Relaxed crystal structures

TaTcFeRu (F-43m), relaxed in r2SCAN:
{"group": "F-43m", "cell": {"a": 6.16}, "sites": [["Ta", "4a", 0, 0, 0], ["Fe", "4b", 0.5, 0.5, 0.5], ["Ru", "4c", 0.25, 0.25, 0.25], ["Tc", "4d", 0.75, 0.75, 0.75]]}

TaMnFeRu (F-43m), relaxed in r2SCAN:
{"group": "F-43m", "cell": {"a": 6.085}, "sites": [["Ta", "4a", 0, 0, 0], ["Mn", "4b", 0.5, 0.5, 0.5], ["Fe", "4c", 0.25, 0.25, 0.25], ["Ru", "4d", 0.75, 0.75, 0.75]]}
